Relaxed surfaces of MgFeGe2O6 (C2/c)

Miller indices refer to the conventional cell with roughly a = 9.8 Å, b = 9.2 Å, c = 5.3 Å, beta = 100.4°. A slab's termination, or an adsorbate's site, needn't be the most stable one. Unless it was free, the lattice is the bulk crystal's, which may come from another functional.

A (110) slab with CO added as an adsorbate (1 C, 8 Fe, 16 Ge, 8 Mg and 49 O atoms), relaxed in r2SCAN+U with the first 24 atoms held:
82
Lattice="5.1744 0 0 1.6461 13.1363 0 0 0 27.1184" pbc="T T F"
O 3.308 1.812 5.929
O 4.133 8.38 5.928
Fe 3.907 3.54 6.529
Fe 4.734 10.108 6.525
O 4.71 5.485 6.603
O 5.532 12.054 6.603
Ge 3.195 0.473 6.979
Ge 4.017 7.041 6.979
O 0.545 3.032 7.28
O 1.368 9.601 7.283
O 1.457 0.226 7.516
O 2.281 6.795 7.518
Mg 1.163 4.891 7.726
Mg 1.989 11.461 7.726
O 2.923 4.062 8.245
O 3.748 10.629 8.242
Ge 0.606 1.639 8.291
Ge 1.428 8.207 8.293
O 4.096 0.978 8.516
O 4.918 7.546 8.515
O 5.404 4.878 9.567
O 6.229 11.45 9.567
Ge 3.701 4.303 9.754
Ge 4.527 10.871 9.75
O 1.35 1.886 9.822
O 2.171 8.454 9.825
O 2.825 5.721 10.444
O 3.65 12.287 10.443
Mg 3.061 1.089 10.485
Mg 3.882 7.659 10.489
O 3.797 2.998 10.893
O 4.623 9.567 10.892
Ge 1.13 5.474 11.021
Ge 1.955 12.039 11.023
O 4.723 0.381 11.414
O 5.545 6.951 11.413
Fe 0.474 2.219 11.679
Fe 1.297 8.787 11.685
O 1.222 4.176 12.173
O 2.055 10.741 12.177
O 2.294 1.352 12.446
O 3.116 7.924 12.457
Fe 3.04 3.309 12.939
Fe 3.874 9.875 12.943
O 3.959 5.15 13.217
O 4.801 11.711 13.214
Ge 2.395 0.055 13.599
Ge 3.204 6.629 13.616
O 4.893 2.527 13.719
O 5.721 9.098 13.734
Mg 5.625 4.44 14.131
Mg 6.472 11.003 14.139
O 1.507 6.382 14.192
O 2.346 12.943 14.179
O 2.156 3.636 14.796
O 3.012 10.207 14.818
Ge 4.997 1.226 14.862
Ge 5.805 7.8 14.885
O 3.294 0.655 15.052
O 4.106 7.218 15.072
O 4.584 4.534 16.097
O 5.452 11.143 16.093
Ge 2.894 3.891 16.327
Ge 3.779 10.462 16.336
O 0.598 1.47 16.372
O 1.418 8.06 16.387
Mg 2.361 0.647 16.891
Mg 3.162 7.233 16.924
O 2.038 5.302 17.098
O 2.918 11.876 17.11
O 2.966 2.503 17.348
O 3.901 9.064 17.343
Ge 5.477 5.042 17.63
Ge 6.348 11.646 17.626
O 3.998 0.057 18.01
O 4.766 6.584 18.022
Fe 4.786 1.995 18.086
Fe 5.677 8.513 18.173
O 5.385 3.714 18.698
O 6.224 10.311 18.677
C 1.833 7.785 19.627
O 2.309 7.581 20.63

A (110) slab with CO added as an adsorbate (1 C, 8 Fe, 16 Ge, 8 Mg and 49 O atoms), relaxed in r2SCAN+U with the first 24 atoms held:
82
Lattice="5.1744 0 0 1.6461 13.1363 0 0 0 27.1184" pbc="T T F"
O 3.308 1.812 5.929
O 4.133 8.38 5.928
Fe 3.907 3.54 6.529
Fe 4.734 10.108 6.525
O 4.71 5.485 6.603
O 5.532 12.054 6.603
Ge 3.195 0.473 6.979
Ge 4.017 7.041 6.979
O 0.545 3.032 7.28
O 1.368 9.601 7.283
O 1.457 0.226 7.516
O 2.281 6.795 7.518
Mg 1.163 4.891 7.726
Mg 1.989 11.461 7.726
O 2.923 4.062 8.245
O 3.748 10.629 8.242
Ge 0.606 1.639 8.291
Ge 1.428 8.207 8.293
O 4.096 0.978 8.516
O 4.918 7.546 8.515
O 5.404 4.878 9.567
O 6.229 11.45 9.567
Ge 3.701 4.303 9.754
Ge 4.527 10.871 9.75
O 1.35 1.887 9.822
O 2.172 8.455 9.825
O 2.826 5.721 10.444
O 3.65 12.287 10.442
Mg 3.062 1.089 10.485
Mg 3.883 7.659 10.489
O 3.797 2.999 10.894
O 4.624 9.567 10.891
Ge 1.13 5.474 11.021
Ge 1.956 12.039 11.023
O 4.724 0.381 11.413
O 5.546 6.952 11.412
Fe 0.474 2.221 11.68
Fe 1.298 8.788 11.685
O 1.222 4.177 12.175
O 2.055 10.742 12.177
O 2.294 1.353 12.447
O 3.117 7.925 12.456
Fe 3.04 3.309 12.941
Fe 3.875 9.876 12.943
O 3.96 5.148 13.216
O 4.8 11.712 13.212
Ge 2.395 0.055 13.599
Ge 3.205 6.628 13.613
O 4.894 2.528 13.723
O 5.722 9.099 13.736
Mg 5.625 4.441 14.134
Mg 6.471 11.005 14.138
O 1.51 6.383 14.193
O 2.346 12.943 14.178
O 2.155 3.634 14.797
O 3.01 10.207 14.815
Ge 4.996 1.225 14.863
Ge 5.807 7.801 14.886
O 3.294 0.652 15.053
O 4.108 7.216 15.068
O 4.582 4.532 16.1
O 5.45 11.136 16.092
Ge 2.893 3.885 16.33
Ge 3.777 10.456 16.334
O 0.599 1.462 16.374
O 1.42 8.057 16.386
Mg 2.361 0.639 16.892
Mg 3.16 7.223 16.913
O 2.035 5.297 17.099
O 2.917 11.867 17.113
O 2.965 2.496 17.349
O 3.895 9.054 17.334
Ge 5.475 5.04 17.635
Ge 6.346 11.64 17.625
O 3.999 0.052 18.01
O 4.759 6.58 18.023
Fe 4.786 1.99 18.087
Fe 5.673 8.502 18.179
O 5.382 3.71 18.7
O 6.211 10.307 18.68
C 1.895 7.868 19.628
O 2.471 7.812 20.597

A (110) slab with H2O added as an adsorbate (8 Fe, 16 Ge, 2 H, 8 Mg and 49 O atoms), relaxed in r2SCAN+U with the first 24 atoms held:
83
Lattice="5.1744 0 0 1.6461 13.1363 0 0 0 27.1184" pbc="T T F"
O 3.308 1.812 5.929
O 4.133 8.38 5.928
Fe 3.907 3.54 6.529
Fe 4.734 10.108 6.525
O 4.71 5.485 6.603
O 5.532 12.054 6.603
Ge 3.195 0.473 6.979
Ge 4.017 7.041 6.979
O 0.545 3.032 7.28
O 1.368 9.601 7.283
O 1.457 0.226 7.516
O 2.281 6.795 7.518
Mg 1.163 4.891 7.726
Mg 1.989 11.461 7.726
O 2.923 4.062 8.245
O 3.748 10.629 8.242
Ge 0.606 1.639 8.291
Ge 1.428 8.207 8.293
O 4.096 0.978 8.516
O 4.918 7.546 8.515
O 5.404 4.878 9.567
O 6.229 11.45 9.567
Ge 3.701 4.303 9.754
Ge 4.527 10.871 9.75
O 1.351 1.887 9.822
O 2.171 8.454 9.826
O 2.826 5.72 10.445
O 3.65 12.288 10.443
Mg 3.062 1.09 10.487
Mg 3.879 7.656 10.498
O 3.797 3.001 10.896
O 4.62 9.568 10.893
Ge 1.131 5.475 11.021
Ge 1.955 12.041 11.021
O 4.725 0.384 11.412
O 5.544 6.952 11.411
Fe 0.475 2.223 11.679
Fe 1.295 8.786 11.687
O 1.221 4.178 12.174
O 2.05 10.743 12.175
O 2.296 1.358 12.447
O 3.111 7.922 12.469
Fe 3.043 3.317 12.94
Fe 3.87 9.877 12.937
O 3.956 5.158 13.233
O 4.799 11.717 13.211
Ge 2.394 0.06 13.598
Ge 3.193 6.633 13.638
O 4.894 2.532 13.723
O 5.71 9.096 13.733
Mg 5.628 4.445 14.131
Mg 6.464 11.005 14.132
O 1.49 6.374 14.187
O 2.346 12.949 14.178
O 2.16 3.631 14.8
O 3.007 10.228 14.801
Ge 4.996 1.229 14.863
Ge 5.787 7.792 14.879
O 3.294 0.655 15.055
O 4.086 7.225 15.099
O 4.598 4.521 16.105
O 5.453 11.139 16.104
Ge 2.906 3.883 16.327
Ge 3.766 10.488 16.317
O 0.596 1.469 16.376
O 1.411 8.058 16.367
Mg 2.361 0.643 16.891
Mg 3.125 7.237 17.018
O 2.051 5.283 17.113
O 2.911 11.896 17.105
O 2.968 2.495 17.353
O 3.837 9.119 17.358
Ge 5.49 5.035 17.633
Ge 6.35 11.636 17.641
O 3.995 0.046 18.028
O 4.8 6.579 18.036
Fe 4.788 1.992 18.082
Fe 5.628 8.519 18.111
O 5.376 3.714 18.714
O 6.276 10.297 18.7
O 2.343 7.773 19.07
H 2.73 8.661 19.178
H 2.521 7.249 19.858

A (110) slab with H2O added as an adsorbate (8 Fe, 16 Ge, 2 H, 8 Mg and 49 O atoms), relaxed in r2SCAN+U with the first 24 atoms held:
83
Lattice="5.1744 0 0 1.6461 13.1363 0 0 0 27.1184" pbc="T T F"
O 3.308 1.812 5.929
O 4.133 8.38 5.928
Fe 3.907 3.54 6.529
Fe 4.734 10.108 6.525
O 4.71 5.485 6.603
O 5.532 12.054 6.603
Ge 3.195 0.473 6.979
Ge 4.017 7.041 6.979
O 0.545 3.032 7.28
O 1.368 9.601 7.283
O 1.457 0.226 7.516
O 2.281 6.795 7.518
Mg 1.163 4.891 7.726
Mg 1.989 11.461 7.726
O 2.923 4.062 8.245
O 3.748 10.629 8.242
Ge 0.606 1.639 8.291
Ge 1.428 8.207 8.293
O 4.096 0.978 8.516
O 4.918 7.546 8.515
O 5.404 4.878 9.567
O 6.229 11.45 9.567
Ge 3.701 4.303 9.754
Ge 4.527 10.871 9.75
O 1.348 1.886 9.822
O 2.168 8.454 9.829
O 2.825 5.72 10.444
O 3.652 12.289 10.441
Mg 3.061 1.092 10.484
Mg 3.874 7.654 10.507
O 3.79 3.003 10.899
O 4.627 9.564 10.887
Ge 1.13 5.479 11.021
Ge 1.957 12.041 11.019
O 4.722 0.381 11.413
O 5.541 6.952 11.411
Fe 0.471 2.226 11.675
Fe 1.295 8.779 11.696
O 1.202 4.183 12.175
O 2.068 10.746 12.176
O 2.289 1.352 12.439
O 3.109 7.932 12.488
Fe 3.025 3.334 12.938
Fe 3.89 9.865 12.932
O 4.805 11.707 13.215
O 3.923 5.18 13.262
Ge 2.392 0.052 13.583
O 4.875 2.533 13.7
Ge 3.176 6.662 13.691
O 5.723 9.1 13.743
Mg 5.6 4.46 14.135
Mg 6.494 10.99 14.106
O 1.467 6.395 14.219
O 2.343 12.945 14.17
Ge 4.987 1.235 14.836
O 2.116 3.597 14.782
O 3.046 10.237 14.827
Ge 5.76 7.808 14.923
O 3.291 0.644 15.043
O 4.056 7.27 15.139
O 4.562 4.469 16.074
O 5.514 11.14 16.113
Ge 2.857 3.902 16.306
Ge 3.824 10.477 16.326
O 0.556 1.434 16.371
O 1.35 8.17 16.403
Mg 2.35 0.7 16.859
O 1.969 5.285 17.058
O 2.978 11.934 17.087
O 2.933 2.518 17.345
Mg 2.952 7.283 17.278
O 3.879 9.207 17.481
Ge 6.421 11.768 17.541
Ge 5.427 5.014 17.613
O 3.965 0.069 18.024
O 4.642 6.485 18.027
Fe 4.759 2.031 18.07
Fe 5.532 8.358 18.241
O 5.386 3.698 18.709
O 6.409 10.46 18.742
H 2.116 10.059 18.846
O 2.027 7.709 19.023
H 2.044 7.119 19.777

A (110) slab (8 Fe, 16 Ge, 8 Mg and 48 O atoms), relaxed in r2SCAN+U with the first 24 atoms held:
80
Lattice="5.1744 0 0 1.6461 13.1363 0 0 0 27.1184" pbc="T T F"
O 3.308 1.812 5.929
O 4.133 8.38 5.928
Fe 3.907 3.54 6.529
Fe 4.734 10.108 6.525
O 4.71 5.485 6.603
O 5.532 12.054 6.603
Ge 3.195 0.473 6.979
Ge 4.017 7.041 6.979
O 0.545 3.032 7.28
O 1.368 9.601 7.283
O 1.457 0.226 7.516
O 2.281 6.795 7.518
Mg 1.163 4.891 7.726
Mg 1.989 11.461 7.726
O 2.923 4.062 8.245
O 3.748 10.629 8.242
Ge 0.606 1.639 8.291
Ge 1.428 8.207 8.293
O 4.096 0.978 8.516
O 4.918 7.546 8.515
O 5.404 4.878 9.567
O 6.229 11.45 9.567
Ge 3.701 4.303 9.754
Ge 4.527 10.871 9.75
O 1.35 1.886 9.823
O 2.172 8.454 9.824
O 2.825 5.721 10.443
O 3.65 12.288 10.442
Mg 3.062 1.09 10.486
Mg 3.884 7.659 10.486
O 3.799 2.999 10.894
O 4.623 9.568 10.892
Ge 1.131 5.472 11.022
Ge 1.956 12.04 11.022
O 4.724 0.383 11.413
O 5.546 6.951 11.412
Fe 0.475 2.22 11.682
Fe 1.298 8.788 11.682
O 1.227 4.175 12.175
O 2.05 10.742 12.174
O 2.295 1.354 12.451
O 3.117 7.922 12.451
Fe 3.045 3.307 12.944
Fe 3.87 9.876 12.942
O 3.971 5.144 13.214
O 4.795 11.713 13.214
Ge 2.391 0.056 13.604
Ge 3.213 6.624 13.603
O 4.897 2.528 13.731
O 5.719 9.096 13.732
Mg 5.634 4.438 14.139
Mg 6.458 11.005 14.138
O 1.518 6.376 14.183
O 2.342 12.944 14.182
O 2.17 3.641 14.804
O 2.994 10.208 14.802
Ge 4.995 1.225 14.872
Ge 5.816 7.792 14.873
O 3.293 0.648 15.059
O 4.114 7.215 15.059
O 4.598 4.549 16.109
O 5.422 11.117 16.109
Ge 2.914 3.889 16.334
Ge 3.737 10.456 16.333
O 0.598 1.466 16.382
O 1.42 8.034 16.382
Mg 2.358 0.636 16.9
Mg 3.18 7.204 16.899
O 2.062 5.302 17.108
O 2.886 11.869 17.108
O 2.975 2.495 17.346
O 3.798 9.062 17.344
Ge 5.5 5.055 17.646
Ge 6.323 11.623 17.645
O 3.988 0.043 18.02
O 4.81 6.611 18.02
Fe 4.788 1.989 18.097
Fe 5.61 8.557 18.097
O 5.388 3.717 18.697
O 6.21 10.285 18.697
